Relaxed structures from a DFT study of Al3Sc (Pm-3m); L12 structure, in tension along [111]

They can include metastable forms, forms that only their symmetry keeps from distorting, and reference structures, such as a clean host or a free molecule. Many lattices were held, and may come from another functional.

The crystal (Al3Sc), relaxed in r2SCAN with its tensile strain held at 1% and its other strains free:
{"group": "R-3m", "cell": {"a": 5.766, "c": 7.142}, "sites": [["Al", "9e", 0, 0.5, 0], ["Sc", "3a", 0, 0, 0]]}

The crystal (Al3Sc), relaxed in r2SCAN with its tensile strain held at 2.5% and its other strains free:
{"group": "R-3m", "cell": {"a": 5.753, "c": 7.248}, "sites": [["Al", "9e", 0, 0.5, 0], ["Sc", "3a", 0, 0, 0]]}

The crystal (Al3Sc), relaxed in r2SCAN with its tensile strain held at 5% and its other strains free:
{"group": "R-3m", "cell": {"a": 5.736, "c": 7.425}, "sites": [["Al", "9e", 0, 0.5, 0], ["Sc", "3a", 0, 0, 0]]}

The crystal (Al3Sc), relaxed in r2SCAN with its tensile strain held at 7.5% and its other strains free:
{"group": "R-3m", "cell": {"a": 5.721, "c": 7.602}, "sites": [["Al", "9e", 0, 0.5, 0], ["Sc", "3a", 0, 0, 0]]}

The crystal (Al3Sc), relaxed in r2SCAN with its tensile strain held at 10% and its other strains free:
{"group": "R-3m", "cell": {"a": 5.709, "c": 7.779}, "sites": [["Al", "9e", 0, 0.5, 0], ["Sc", "3a", 0, 0, 0]]}

The crystal (Al3Sc), relaxed in r2SCAN with its tensile strain held at 12.5% and its other strains free:
{"group": "R-3m", "cell": {"a": 5.703, "c": 7.956}, "sites": [["Al", "9e", 0, 0.5, 0], ["Sc", "3a", 0, 0, 0]]}

The crystal (Al3Sc), relaxed in r2SCAN with its tensile strain held at 15% and its other strains free:
{"group": "R-3m", "cell": {"a": 5.697, "c": 8.132}, "sites": [["Al", "9e", 0, 0.5, 0], ["Sc", "3a", 0, 0, 0]]}

The crystal (Al3Sc), relaxed in r2SCAN with its tensile strain held at 17.5% and its other strains free:
{"group": "R-3m", "cell": {"a": 5.688, "c": 8.309}, "sites": [["Al", "9e", 0, 0.5, 0], ["Sc", "3a", 0, 0, 0]]}

The crystal (Al3Sc), relaxed in r2SCAN with its tensile strain held at 22.5% and its other strains free:
{"group": "R-3m", "cell": {"a": 5.675, "c": 8.663}, "sites": [["Al", "9e", 0, 0.5, 0], ["Sc", "3a", 0, 0, 0]]}

The crystal (Al3Sc), relaxed in r2SCAN with its tensile strain held at 25% and its other strains free:
{"group": "R-3m", "cell": {"a": 5.672, "c": 8.84}, "sites": [["Al", "9e", 0, 0.5, 0], ["Sc", "3a", 0, 0, 0]]}

The crystal (Al3Sc), relaxed in r2SCAN with its tensile strain held at 20% and its other strains free:
{"group": "R-3m", "cell": {"a": 5.682, "c": 8.486}, "sites": [["Al", "9e", 0, 0.5, 0], ["Sc", "3a", 0, 0, 0]]}

The crystal (Al3Sc), relaxed in PBEsol with its tensile strain held at 1% and its other strains free:
{"group": "R-3m", "cell": {"a": 5.751, "c": 7.125}, "sites": [["Al", "9e", 0, 0.5, 0], ["Sc", "3a", 0, 0, 0]]}

The crystal (Al3Sc), relaxed in PBEsol with its tensile strain held at 2.5% and its other strains free:
{"group": "R-3m", "cell": {"a": 5.739, "c": 7.23}, "sites": [["Al", "9e", 0, 0.5, 0], ["Sc", "3a", 0, 0, 0]]}

The crystal (Al3Sc), relaxed in PBEsol with its tensile strain held at 5% and its other strains free:
{"group": "R-3m", "cell": {"a": 5.72, "c": 7.407}, "sites": [["Al", "9e", 0, 0.5, 0], ["Sc", "3a", 0, 0, 0]]}

The crystal (Al3Sc), relaxed in PBEsol with its tensile strain held at 7.5% and its other strains free:
{"group": "R-3m", "cell": {"a": 5.704, "c": 7.583}, "sites": [["Al", "9e", 0, 0.5, 0], ["Sc", "3a", 0, 0, 0]]}

The crystal (Al3Sc), relaxed in PBEsol with its tensile strain held at 10% and its other strains free:
{"group": "R-3m", "cell": {"a": 5.693, "c": 7.759}, "sites": [["Al", "9e", 0, 0.5, 0], ["Sc", "3a", 0, 0, 0]]}

The crystal (Al3Sc), relaxed in PBEsol with its tensile strain held at 12.5% and its other strains free:
{"group": "R-3m", "cell": {"a": 5.687, "c": 7.936}, "sites": [["Al", "9e", 0, 0.5, 0], ["Sc", "3a", 0, 0, 0]]}

The crystal (Al3Sc), relaxed in PBEsol with its tensile strain held at 15% and its other strains free:
{"group": "R-3m", "cell": {"a": 5.68, "c": 8.112}, "sites": [["Al", "9e", 0, 0.5, 0], ["Sc", "3a", 0, 0, 0]]}

The crystal (Al3Sc), relaxed in PBEsol with its tensile strain held at 17.5% and its other strains free:
{"group": "R-3m", "cell": {"a": 5.672, "c": 8.288}, "sites": [["Al", "9e", 0, 0.5, 0], ["Sc", "3a", 0, 0, 0]]}

The crystal (Al3Sc), relaxed in PBEsol with its tensile strain held at 20% and its other strains free:
{"group": "R-3m", "cell": {"a": 5.666, "c": 8.465}, "sites": [["Al", "9e", 0, 0.5, 0], ["Sc", "3a", 0, 0, 0]]}

The crystal (Al3Sc), relaxed in PBEsol with its tensile strain held at 22.5% and its other strains free:
{"group": "R-3m", "cell": {"a": 5.66, "c": 8.641}, "sites": [["Al", "9e", 0, 0.5, 0], ["Sc", "3a", 0, 0, 0]]}

The crystal (Al3Sc), relaxed in PBEsol with its tensile strain held at 25% and its other strains free:
{"group": "R-3m", "cell": {"a": 5.657, "c": 8.817}, "sites": [["Al", "9e", 0, 0.5, 0], ["Sc", "3a", 0, 0, 0]]}

The crystal (Al3Sc), relaxed in PBEsol with its tensile strain held at 30% and its other strains free:
{"group": "R-3m", "cell": {"a": 5.654, "c": 9.17}, "sites": [["Al", "9e", 0, 0.5, 0], ["Sc", "3a", 0, 0, 0]]}

The crystal (Al3Sc), relaxed in PBEsol with its tensile strain held at 32.5% and its other strains free:
{"group": "R-3m", "cell": {"a": 5.654, "c": 9.347}, "sites": [["Al", "9e", 0, 0.5, 0], ["Sc", "3a", 0, 0, 0]]}

The crystal (Al3Sc), relaxed in PBEsol with its tensile strain held at 35% and its other strains free:
{"group": "R-3m", "cell": {"a": 5.653, "c": 9.523}, "sites": [["Al", "9e", 0, 0.5, 0], ["Sc", "3a", 0, 0, 0]]}

The crystal (Al3Sc), relaxed in PBEsol with its tensile strain held at 27.5% and its other strains free:
{"group": "R-3m", "cell": {"a": 5.656, "c": 8.994}, "sites": [["Al", "9e", 0, 0.5, 0], ["Sc", "3a", 0, 0, 0]]}

The crystal (Al3Sc), relaxed in RPBE with its tensile strain held at 1% and its other strains free:
{"group": "R-3m", "cell": {"a": 5.839, "c": 7.235}, "sites": [["Al", "9e", 0, 0.5, 0], ["Sc", "3a", 0, 0, 0]]}

The crystal (Al3Sc), relaxed in RPBE with its tensile strain held at 2.5% and its other strains free:
{"group": "R-3m", "cell": {"a": 5.826, "c": 7.342}, "sites": [["Al", "9e", 0, 0.5, 0], ["Sc", "3a", 0, 0, 0]]}

The crystal (Al3Sc), relaxed in RPBE with its tensile strain held at 5% and its other strains free:
{"group": "R-3m", "cell": {"a": 5.807, "c": 7.521}, "sites": [["Al", "9e", 0, 0.5, 0], ["Sc", "3a", 0, 0, 0]]}

The crystal (Al3Sc), relaxed in RPBE with its tensile strain held at 7.5% and its other strains free:
{"group": "R-3m", "cell": {"a": 5.79, "c": 7.701}, "sites": [["Al", "9e", 0, 0.5, 0], ["Sc", "3a", 0, 0, 0]]}

The crystal (Al3Sc), relaxed in RPBE with its tensile strain held at 10% and its other strains free:
{"group": "R-3m", "cell": {"a": 5.777, "c": 7.88}, "sites": [["Al", "9e", 0, 0.5, 0], ["Sc", "3a", 0, 0, 0]]}

The crystal (Al3Sc), relaxed in RPBE with its tensile strain held at 12.5% and its other strains free:
{"group": "R-3m", "cell": {"a": 5.771, "c": 8.059}, "sites": [["Al", "9e", 0, 0.5, 0], ["Sc", "3a", 0, 0, 0]]}

The crystal (Al3Sc), relaxed in RPBE with its tensile strain held at 15% and its other strains free:
{"group": "R-3m", "cell": {"a": 5.763, "c": 8.238}, "sites": [["Al", "9e", 0, 0.5, 0], ["Sc", "3a", 0, 0, 0]]}

The crystal (Al3Sc), relaxed in RPBE with its tensile strain held at 17.5% and its other strains free:
{"group": "R-3m", "cell": {"a": 5.753, "c": 8.417}, "sites": [["Al", "9e", 0, 0.5, 0], ["Sc", "3a", 0, 0, 0]]}

The crystal (Al3Sc), relaxed in RPBE with its tensile strain held at 20% and its other strains free:
{"group": "R-3m", "cell": {"a": 5.747, "c": 8.596}, "sites": [["Al", "9e", 0, 0.5, 0], ["Sc", "3a", 0, 0, 0]]}

The crystal (Al3Sc), relaxed in RPBE with its tensile strain held at 22.5% and its other strains free:
{"group": "R-3m", "cell": {"a": 5.739, "c": 8.775}, "sites": [["Al", "9e", 0, 0.5, 0], ["Sc", "3a", 0, 0, 0]]}

The crystal (Al3Sc), relaxed in RPBE with its tensile strain held at 25% and its other strains free:
{"group": "R-3m", "cell": {"a": 5.736, "c": 8.954}, "sites": [["Al", "9e", 0, 0.5, 0], ["Sc", "3a", 0, 0, 0]]}

The crystal (Al3Sc), relaxed in RPBE with its tensile strain held at 30% and its other strains free:
{"group": "R-3m", "cell": {"a": 5.732, "c": 9.312}, "sites": [["Al", "9e", 0, 0.5, 0], ["Sc", "3a", 0, 0, 0]]}

The crystal (Al3Sc), relaxed in RPBE with its tensile strain held at 32.5% and its other strains free:
{"group": "R-3m", "cell": {"a": 5.732, "c": 9.491}, "sites": [["Al", "9e", 0, 0.5, 0], ["Sc", "3a", 0, 0, 0]]}

The crystal (Al3Sc), relaxed in RPBE with its tensile strain held at 35% and its other strains free:
{"group": "R-3m", "cell": {"a": 5.729, "c": 9.67}, "sites": [["Al", "9e", 0, 0.5, 0], ["Sc", "3a", 0, 0, 0]]}

The crystal (Al3Sc), relaxed in RPBE with its tensile strain held at 27.5% and its other strains free:
{"group": "R-3m", "cell": {"a": 5.734, "c": 9.133}, "sites": [["Al", "9e", 0, 0.5, 0], ["Sc", "3a", 0, 0, 0]]}
